Relaxed structures: Fm-3m BaTe(100) on P-1 CaGe2O5(100)

3 cells of BaTe(100) on 2 of CaGe2O5(100), with [001] along [001]; the film is strained by +2.9% and −3.8% in the plane and +0.4% along its normal. The learned potential PET-MAD placed the film on the substrate, for up to three pairs of terminations. DFT then relaxed up to 6 Å on each side of the interface, with the rest of the substrate held and the rest of the film rigid, and the same atoms of each slab alone.

The interface (18 Ba, 16 Ca, 32 Ge, 80 O and 18 Te atoms), relaxed in r2SCAN+rVV10:
164
Lattice="-1.7645 6.6269 0 -11.0514 0 0 0 0 53.76" pbc="T T F"
O -8.837 0.672 7.311
O -3.312 0.672 7.311
Ca -11.07 0.134 7.468
Ca -5.544 0.134 7.468
O -11.457 1.965 8.456
O -5.932 1.965 8.456
Ca -9.277 2.798 8.649
Ca -3.752 2.798 8.649
O -8.759 5.335 8.641
O -3.233 5.335 8.641
Ge -10.188 6.372 8.739
Ge -4.662 6.372 8.739
O -11.599 5.337 8.934
O -6.074 5.337 8.934
O -8.177 0.999 9.947
O -2.652 0.999 9.947
O -7.565 3.451 10.002
O -2.039 3.451 10.002
Ge -6.505 1.946 10.196
Ge -0.979 1.946 10.196
Ge -7.429 5.213 10.298
Ge -1.903 5.213 10.298
O -11.1 0.376 10.538
O -5.574 0.376 10.538
O -10.378 2.813 10.691
O -4.852 2.813 10.691
O -8.87 5.176 11.559
O -3.345 5.176 11.559
Ge -10.249 4.128 11.828
Ge -4.723 4.128 11.828
O -11.694 5.106 11.76
O -6.168 5.106 11.76
Ca -9.334 0.933 11.959
Ca -3.808 0.933 11.959
O -7.085 2.084 12.14
O -1.559 2.084 12.14
O -9.873 3.321 13.345
O -4.347 3.321 13.345
Ca -7.655 4.497 13.536
Ca -2.13 4.497 13.536
O -10.824 0.306 13.725
O -5.298 0.306 13.725
Ge -6.736 1.302 13.675
Ge -1.21 1.302 13.675
O -8.142 0.292 13.936
O -2.617 0.292 13.936
O -6.599 2.617 14.829
O -1.073 2.617 14.829
O -11.395 5.02 14.872
O -5.869 5.02 14.872
Ge -9.579 0.184 15.213
Ge -4.053 0.184 15.213
Ge -10.461 3.497 15.213
Ge -4.936 3.497 15.213
O -9.528 1.974 15.553
O -4.002 1.974 15.553
O -8.798 4.377 15.596
O -3.272 4.377 15.596
O -11.016 0.075 16.489
O -5.49 0.075 16.489
O -8.334 0.061 16.701
O -2.809 0.061 16.701
Ge -8.662 5.692 16.75
Ge -3.136 5.692 16.75
Ca -7.742 2.497 16.89
Ca -2.216 2.497 16.89
O -11.05 3.673 17.08
O -5.524 3.673 17.08
O -8.287 4.886 18.278
O -2.762 4.886 18.278
Ca -11.595 6.062 18.469
Ca -6.07 6.062 18.469
Ge -10.676 2.867 18.608
Ge -5.15 2.867 18.608
O -9.238 1.871 18.658
O -3.713 1.871 18.658
O -6.557 1.857 18.869
O -1.031 1.857 18.869
O -10.539 4.182 19.762
O -5.013 4.182 19.762
O -9.809 6.585 19.805
O -4.284 6.585 19.805
Ge -7.994 1.748 20.145
Ge -2.468 1.748 20.145
Ge -8.876 5.062 20.145
Ge -3.35 5.062 20.145
O -7.942 3.539 20.486
O -2.417 3.539 20.486
O -7.213 5.942 20.529
O -1.687 5.942 20.529
O -9.424 1.669 21.416
O -3.894 1.662 21.417
Ge -10.81 0.646 21.64
Ge -5.313 0.676 21.607
O -1.204 1.626 21.642
O -6.76 1.637 21.662
Ca -6.176 4.105 21.815
Ca -11.696 4.042 21.856
O -9.52 5.172 21.97
O -3.916 5.201 22.014
O -6.689 6.501 23.131
O -12.138 6.521 23.192
Ca -2.655 1.01 23.427
Ca -8.31 1.248 23.526
O -7.668 3.595 23.572
Ge -9.165 4.518 23.572
Ge -3.621 4.454 23.606
O -2.196 3.42 23.694
O -5.15 3.644 23.844
O -10.549 3.484 23.898
O -9.025 5.971 24.543
O -3.398 5.837 24.637
Ge -5.523 0.182 24.824
O -0.929 1.51 24.877
Ge -12.789 6.62 24.923
O -6.6 1.632 25.033
O -4.024 1.19 25.216
Ge -0.978 3.317 25.238
Ge -6.535 3.573 25.179
O -11.971 5.146 25.515
O -9.489 0.932 25.636
O -6.62 5.401 25.661
O -8.189 3.528 26.084
O -2.377 3.054 26.489
O -5.254 3.454 26.497
Ge -3.935 2.277 26.576
Ge -9.29 2.335 26.733
O -10.846 3.201 26.704
Ba -9.963 5.685 27.116
Ba -5.537 4.687 28.686
Te -4.514 1.312 28.859
Ba -1.175 2.412 28.905
Te -2.232 5.687 28.884
Te -8.604 2.034 29.137
Te -5.51 4.675 32.29
Ba -2.03 5.806 32.309
Te -7.9 0.242 32.44
Te -1.203 2.481 32.424
Ba -4.593 1.374 32.462
Ba -8.869 3.556 32.455
Ba -7.971 0.261 35.899
Te -4.581 1.366 35.899
Ba -1.191 2.47 35.899
Te -8.853 3.575 35.899
Ba -5.463 4.679 35.899
Te -2.073 5.784 35.899
Te -7.971 0.261 39.423
Ba -4.581 1.366 39.423
Te -1.191 2.47 39.423
Ba -8.853 3.575 39.423
Te -5.463 4.679 39.423
Ba -2.073 5.784 39.423
Ba -7.966 0.262 42.948
Te -4.581 1.369 42.924
Ba -1.186 2.471 42.948
Te -8.853 3.577 42.924
Ba -5.458 4.68 42.948
Te -2.074 5.786 42.924
Ba -4.578 1.363 46.348
Ba -8.85 3.572 46.348
Ba -2.071 5.781 46.348
Te -7.969 0.262 46.433
Te -1.19 2.471 46.433
Te -5.462 4.679 46.433

The strained slab of Fm-3m BaTe(100) alone (18 Ba and 18 Te atoms), relaxed in r2SCAN+rVV10:
36
Lattice="-1.7645 6.6269 0 -11.0514 0 0 0 0 30.72" pbc="T T F"
Te -4.591 1.378 6.587
Te -8.863 3.587 6.587
Te -2.083 5.797 6.587
Ba -7.979 0.271 6.67
Ba -1.2 2.48 6.671
Ba -5.473 4.689 6.672
Te -7.98 0.276 10.096
Ba -4.588 1.378 10.073
Te -1.201 2.486 10.096
Ba -8.861 3.587 10.072
Te -5.473 4.694 10.097
Ba -2.079 5.797 10.072
Ba -7.981 0.275 13.599
Te -4.591 1.379 13.599
Ba -1.201 2.483 13.599
Te -8.863 3.588 13.599
Ba -5.473 4.692 13.599
Te -2.084 5.797 13.599
Te -7.981 0.275 17.123
Ba -4.591 1.379 17.123
Te -1.201 2.483 17.123
Ba -8.863 3.588 17.123
Te -5.473 4.692 17.123
Ba -2.084 5.797 17.123
Ba -7.976 0.275 20.648
Te -4.592 1.382 20.625
Ba -1.196 2.484 20.648
Te -8.864 3.591 20.625
Ba -5.468 4.693 20.648
Te -2.084 5.8 20.625
Ba -4.588 1.376 24.048
Ba -8.861 3.585 24.048
Ba -2.081 5.794 24.048
Te -7.979 0.275 24.133
Te -1.2 2.484 24.133
Te -5.472 4.693 24.133

The interface (18 Ba, 16 Ca, 32 Ge, 80 O and 18 Te atoms), relaxed in r2SCAN+rVV10:
164
Lattice="-1.7645 6.6269 0 -11.0514 0 0 0 0 53.76" pbc="T T F"
O -8.614 0.923 6.894
O -3.088 0.923 6.894
Ca -9.188 2.8 7.963
Ca -3.662 2.8 7.963
O -8.651 5.212 8.059
O -3.125 5.212 8.059
Ge -10.051 6.35 8.056
Ge -4.526 6.35 8.056
O -11.301 5.152 8.389
O -5.775 5.152 8.389
O -7.308 3.255 9.096
O -1.782 3.255 9.096
Ge -7.327 5.146 9.386
Ge -1.801 5.146 9.386
O -8.069 0.825 9.483
O -2.543 0.825 9.483
O -11.021 0.379 9.704
O -5.496 0.379 9.704
Ge -6.571 1.817 9.856
Ge -1.046 1.817 9.856
O -10.372 2.688 10.054
O -4.846 2.688 10.054
O -8.7 4.961 10.829
O -3.174 4.961 10.829
Ge -10.195 4.089 11.123
Ge -4.669 4.089 11.123
O -11.656 5.053 11.073
O -6.13 5.053 11.073
Ca -9.369 0.788 11.294
Ca -3.844 0.788 11.294
O -7.117 2.134 11.562
O -1.591 2.134 11.562
O -9.873 3.321 12.715
O -4.347 3.321 12.715
Ca -7.655 4.497 12.906
Ca -2.13 4.497 12.906
Ge -6.736 1.302 13.045
Ge -1.21 1.302 13.045
O -10.824 0.306 13.095
O -5.298 0.306 13.095
O -8.142 0.292 13.306
O -2.617 0.292 13.306
O -6.599 2.617 14.199
O -1.073 2.617 14.199
O -11.395 5.02 14.242
O -5.869 5.02 14.242
Ge -9.579 0.184 14.583
Ge -4.053 0.184 14.583
Ge -10.461 3.497 14.583
Ge -4.936 3.497 14.583
O -9.528 1.974 14.923
O -4.002 1.974 14.923
O -8.798 4.377 14.966
O -3.272 4.377 14.966
O -11.016 0.075 15.859
O -5.49 0.075 15.859
O -8.334 0.061 16.071
O -2.809 0.061 16.071
Ge -8.662 5.692 16.12
Ge -3.136 5.692 16.12
Ca -7.742 2.497 16.26
Ca -2.216 2.497 16.26
O -11.05 3.673 16.45
O -5.524 3.673 16.45
O -8.287 4.886 17.648
O -2.762 4.886 17.648
Ca -11.595 6.062 17.839
Ca -6.07 6.062 17.839
O -9.238 1.871 18.028
O -3.713 1.871 18.028
Ge -10.676 2.867 17.978
Ge -5.15 2.867 17.978
O -6.557 1.857 18.239
O -1.031 1.857 18.239
O -10.539 4.182 19.132
O -5.013 4.182 19.132
O -9.809 6.585 19.175
O -4.284 6.585 19.175
Ge -7.994 1.748 19.516
Ge -2.468 1.748 19.516
Ge -8.876 5.062 19.516
Ge -3.35 5.062 19.516
O -7.942 3.539 19.856
O -2.417 3.539 19.856
O -7.213 5.942 19.899
O -1.687 5.942 19.899
O -9.43 1.64 20.792
O -3.905 1.64 20.792
O -6.749 1.626 21.003
O -1.223 1.626 21.003
Ge -10.837 0.63 21.053
Ge -5.311 0.63 21.053
Ca -11.682 4.062 21.193
Ca -6.156 4.062 21.193
O -9.486 5.188 21.402
O -3.908 5.204 21.413
O -12.266 6.396 22.543
O -6.698 6.4 22.519
Ca -2.641 1.037 22.787
Ca -8.185 1.062 22.789
O -7.68 3.47 22.97
Ge -9.146 4.43 22.994
Ge -3.625 4.421 22.994
O -2.178 3.438 23.127
O -5.136 3.574 23.21
O -10.65 3.58 23.305
O -8.946 5.84 24.042
O -3.446 5.79 24.102
Ge -5.449 0.103 24.241
Ge -11.014 0.05 24.284
O -6.567 1.527 24.369
O -1.038 1.496 24.407
O -3.991 1.187 24.513
O -9.523 1.069 24.59
Ge -6.495 3.411 24.617
Ge -0.996 3.35 24.751
O -6.422 5.302 24.956
O -12.04 5.244 25.072
O -8.091 3.463 25.55
Ge -9.272 2.231 25.93
O -2.461 3.239 25.948
O -5.188 3.309 25.927
Ge -3.853 2.127 26.032
O -10.733 3.264 26.084
Ca -10.028 5.677 26.21
Ca -4.512 5.539 26.274
O -3.786 0.781 27.099
O -8.712 1.118 27.099
Ba -1.525 3.743 28.953
Te -0.71 0.408 29.052
Te -9.242 5.079 29.223
Te -4.977 3.313 29.336
Ba -8.273 1.813 29.449
Ba -5.98 6.572 29.496
Ba -0.675 0.613 32.693
Te -1.527 3.929 32.666
Ba -4.931 3.016 32.829
Ba -9.26 5.082 32.812
Te -8.338 1.776 32.872
Te -5.883 6.309 32.893
Te -0.682 0.69 36.312
Ba -8.344 1.794 36.312
Te -4.954 2.898 36.312
Ba -1.564 4.003 36.312
Te -9.226 5.107 36.312
Ba -5.836 6.212 36.312
Ba -0.682 0.69 39.835
Te -8.344 1.794 39.835
Ba -4.954 2.898 39.835
Te -1.564 4.003 39.835
Ba -9.226 5.107 39.835
Te -5.836 6.212 39.835
Te -0.683 0.693 43.337
Te -4.955 2.901 43.337
Te -9.226 5.11 43.337
Ba -8.339 1.795 43.361
Ba -1.559 4.004 43.361
Ba -5.831 6.213 43.361
Ba -0.679 0.687 46.761
Te -8.342 1.794 46.846
Ba -4.951 2.896 46.761
Te -1.563 4.003 46.846
Ba -9.223 5.105 46.761
Te -5.835 6.212 46.846

The interface (18 Ba, 16 Ca, 32 Ge, 80 O and 18 Te atoms), relaxed in r2SCAN+rVV10:
164
Lattice="-1.7645 6.6269 0 -11.0514 0 0 0 0 53.76" pbc="T T F"
O -9.731 3.694 7.161
O -4.206 3.694 7.161
O -6.974 3.582 7.492
O -1.448 3.582 7.492
Ge -11.043 4.229 8.112
Ge -5.518 4.229 8.112
O -8.697 1.648 8.321
O -3.172 1.648 8.321
Ge -8.462 3.424 8.391
Ge -2.937 3.424 8.391
O -11.296 5.9 8.505
O -5.77 5.9 8.505
Ge -8.018 0.192 9.029
Ge -2.492 0.192 9.029
O -8.796 5.273 9.004
O -3.271 5.273 9.004
O -6.357 0.944 9.461
O -0.832 0.944 9.461
O -10.703 3.546 9.833
O -5.177 3.546 9.833
O -7.833 3.349 10.252
O -2.307 3.349 10.252
Ge -6.371 2.384 10.401
Ge -0.845 2.384 10.401
Ca -7.089 5.775 10.443
Ca -1.563 5.775 10.443
O -8.694 0.457 10.769
O -3.169 0.457 10.769
O -11.384 1.865 11.991
O -5.858 1.865 11.991
Ca -9.259 2.978 12.085
Ca -3.733 2.978 12.085
O -8.642 5.357 12.301
O -3.116 5.357 12.301
Ge -10.083 6.347 12.312
Ge -4.558 6.347 12.312
O -11.493 5.354 12.535
O -5.967 5.354 12.535
O -8.185 1.052 13.428
O -2.659 1.052 13.428
O -7.455 3.455 13.471
O -1.929 3.455 13.471
Ge -6.521 1.932 13.812
Ge -0.996 1.932 13.812
Ge -7.404 5.246 13.812
Ge -1.878 5.246 13.812
O -11.114 0.409 14.153
O -5.588 0.409 14.153
O -10.384 2.812 14.195
O -4.858 2.812 14.195
O -8.84 5.137 15.089
O -3.315 5.137 15.089
Ge -10.247 4.127 15.349
Ge -4.721 4.127 15.349
O -11.684 5.123 15.3
O -6.159 5.123 15.3
Ca -9.328 0.932 15.489
Ca -3.802 0.932 15.489
O -7.11 2.108 15.679
O -1.584 2.108 15.679
O -9.873 3.321 16.878
O -4.347 3.321 16.878
Ca -7.655 4.497 17.068
Ca -2.13 4.497 17.068
Ge -6.736 1.302 17.207
Ge -1.21 1.302 17.207
O -10.824 0.306 17.257
O -5.298 0.306 17.257
O -8.142 0.292 17.468
O -2.617 0.292 17.468
O -6.599 2.617 18.361
O -1.073 2.617 18.361
O -11.395 5.02 18.404
O -5.869 5.02 18.404
Ge -9.579 0.184 18.745
Ge -4.053 0.184 18.745
Ge -10.461 3.497 18.745
Ge -4.936 3.497 18.745
O -9.528 1.974 19.086
O -4.002 1.974 19.086
O -8.798 4.377 19.128
O -3.272 4.377 19.128
O -11.016 0.075 20.022
O -5.49 0.075 20.022
O -8.334 0.061 20.233
O -2.809 0.061 20.233
Ge -8.662 5.692 20.282
Ge -3.136 5.692 20.282
Ca -7.742 2.497 20.422
Ca -2.216 2.497 20.422
O -11.05 3.673 20.612
O -5.524 3.673 20.612
O -2.782 4.885 21.8
O -8.341 4.956 21.846
Ca -11.551 6.015 21.985
Ca -6.097 6.058 22.013
Ge -10.656 2.853 22.122
Ge -5.159 2.857 22.125
O -9.216 1.855 22.213
O -3.715 1.881 22.156
O -6.528 1.783 22.415
O -0.997 1.828 22.362
O -10.532 4.154 23.288
O -5.03 4.171 23.265
O -4.3 6.616 23.327
Ge -2.443 1.777 23.595
O -9.849 6.591 23.618
Ge -7.97 1.789 23.68
Ge -3.369 5.061 23.721
O -2.332 3.542 23.926
O -7.808 3.551 23.937
Ge -8.902 4.999 23.851
O -1.681 5.978 23.944
O -7.218 5.964 24.14
O -3.829 1.694 24.921
O -9.403 1.696 25.021
Ge -10.776 0.601 25.144
Ge -5.249 0.719 25.199
O -1.154 1.629 25.175
O -6.693 1.728 25.261
Ca -11.685 4.063 25.308
Ca -6.033 4.149 25.334
O -3.934 5.126 25.461
O -9.452 4.858 25.616
Ca -8.12 0.209 26.348
Ca -2.584 0.373 26.451
O -12.177 6.253 26.576
O -4.897 0.098 26.791
Te -1.262 2.285 28.825
Ba -8.9 3.582 28.858
Te -5.462 4.452 28.973
Ba -2.019 5.607 28.955
Ba -4.776 1.132 29.172
Te -8.068 0.242 29.368
Ba -1.234 2.307 32.488
Te -8.922 3.45 32.467
Ba -5.515 4.502 32.522
Te -2.133 5.617 32.536
Te -4.618 1.188 32.632
Ba -8.046 0.125 32.691
Te -8.025 0.104 36.077
Ba -4.635 1.208 36.077
Te -1.245 2.313 36.077
Ba -8.907 3.417 36.077
Te -5.517 4.522 36.077
Ba -2.127 5.626 36.077
Ba -8.025 0.104 39.6
Te -4.635 1.208 39.6
Ba -1.245 2.313 39.6
Te -8.907 3.417 39.6
Ba -5.517 4.522 39.6
Te -2.127 5.626 39.6
Te -8.025 0.107 43.102
Ba -4.63 1.209 43.126
Te -1.246 2.316 43.102
Ba -8.902 3.418 43.126
Te -5.518 4.525 43.102
Ba -2.123 5.627 43.126
Ba -8.022 0.101 46.526
Ba -1.243 2.31 46.526
Ba -5.515 4.519 46.526
Te -4.634 1.209 46.611
Te -8.906 3.418 46.611
Te -2.126 5.627 46.611
